Relaxed structures from a DFT study of gaseous ZnH(NHtBu); name: (tert-butylamido)hydridozinc

They can include metastable forms and fragments. An ion may have rearranged or come apart. Learned potentials proposed many of the starting structures.

The neutral form of ZnH(NHtBu) (4 C, 11 H, 1 N and 1 Zn atoms, singlet), relaxed in ωB97X-D3(BJ):
17
pbc="F F F"
Zn -2.454 -0.079 -1.171
H -3.697 -0.778 -1.709
C 0.353 0.612 1.523
C 0.177 0.128 0.074
C 1.449 0.446 -0.731
C -0.064 -1.385 0.068
N -0.983 0.773 -0.538
H 0.496 1.705 1.546
H 1.229 0.146 2.005
H -0.544 0.376 2.116
H 2.341 -0.023 -0.285
H 1.619 1.535 -0.764
H 1.343 0.089 -1.768
H 0.779 -1.931 0.518
H -0.188 -1.756 -0.965
H -0.97 -1.636 0.648
H -0.886 1.778 -0.567

The cation of ZnH(NHtBu) (4 C, 11 H, 1 N and 1 Zn atoms, charge +1, doublet), relaxed in ωB97X-D3(BJ):
17
pbc="F F F"
Zn -2.507 -0.144 -1.154
H -3.735 -0.868 -1.646
C 0.334 0.64 1.522
C 0.197 0.107 0.074
C 1.456 0.475 -0.744
C -0.083 -1.396 0.048
N -0.927 0.795 -0.522
H 0.519 1.725 1.536
H 1.195 0.138 1.989
H -0.564 0.418 2.117
H 2.323 -0.026 -0.287
H 1.642 1.56 -0.732
H 1.369 0.135 -1.787
H 0.749 -1.955 0.5
H -0.192 -1.766 -0.986
H -0.987 -1.646 0.631
H -0.789 1.808 -0.559

The anion of ZnH(NHtBu) (4 C, 11 H, 1 N and 1 Zn atoms, charge -1, doublet), relaxed in ωB97X-D3(BJ):
17
pbc="F F F"
Zn -2.615 0.652 -0.987
H -3.541 -0.622 -0.611
C -0.006 0.405 1.446
C 0.198 0.104 -0.056
C 1.659 0.423 -0.427
C -0.061 -1.39 -0.299
N -0.708 0.875 -0.896
H 0.156 1.479 1.642
H 0.681 -0.175 2.093
H -1.043 0.166 1.733
H 2.378 -0.164 0.174
H 1.872 1.494 -0.26
H 1.83 0.207 -1.494
H 0.589 -2.023 0.331
H 0.121 -1.634 -1.358
H -1.112 -1.634 -0.076
H -0.399 1.837 -0.955
